Relaxed crystal structures

Hg2ZrF8 (I-42m), relaxed in r2SCAN:
{"group": "I-42m", "cell": {"a": 5.268, "c": 11.259}, "sites": [["Hg", "4e", 0, 0, 0.3292], ["Zr", "2a", 0, 0, 0], ["F", "8i", 0.1721, 0.1721, 0.1609], ["F", "8i", 0.2391, 0.2391, 0.4473]]}

BeZrF6 (Fm-3m), relaxed in r2SCAN:
{"group": "Fm-3m", "cell": {"a": 7.509}, "sites": [["Zr", "4a", 0, 0, 0], ["Be", "4b", 0.5, 0.5, 0.5], ["F", "24e", 0.2676, 0, 0]]}

ZrF4 (I-42m), relaxed in r2SCAN:
{"group": "I-42m", "cell": {"a": 4.718, "c": 4.967}, "sites": [["Zr", "2a", 0, 0, 0], ["F", "8i", 0.2188, 0.2188, 0.3342]]}

ThZrF8 (P-42m), relaxed in r2SCAN:
{"group": "P-42m", "cell": {"a": 4.973, "c": 5.144}, "sites": [["Zr", "1a", 0, 0, 0], ["Th", "1b", 0.5, 0.5, 0.5], ["F", "4n", 0.2015, 0.2015, 0.3167], ["F", "4n", 0.727, 0.727, 0.8423]]}

ThZrF8 (P-4), relaxed in r2SCAN:
{"group": "P-4", "cell": {"a": 4.928, "c": 5.144}, "sites": [["Zr", "1a", 0, 0, 0], ["Th", "1d", 0.5, 0.5, 0.5], ["F", "4h", 0.1668, 0.2345, 0.3165], ["F", "4h", 0.2354, 0.3109, 0.8421]]}

HfZrF8 (P-4), relaxed in r2SCAN:
{"group": "P-4", "cell": {"a": 4.693, "c": 4.937}, "sites": [["Zr", "1a", 0, 0, 0], ["Hf", "1d", 0.5, 0.5, 0.5], ["F", "4h", 0.1975, 0.2397, 0.3337], ["F", "4h", 0.2621, 0.3038, 0.8321]]}

Be2ZrF8 (I-4), relaxed in r2SCAN:
{"group": "I-4", "cell": {"a": 4.708, "c": 10.273}, "sites": [["Zr", "2a", 0, 0, 0], ["Be", "2b", 0, 0, 0.5], ["Be", "2c", 0, 0.5, 0.25], ["F", "8g", 0.2431, 0.3472, 0.9325], ["F", "8g", 0.1224, 0.2509, 0.1645]]}
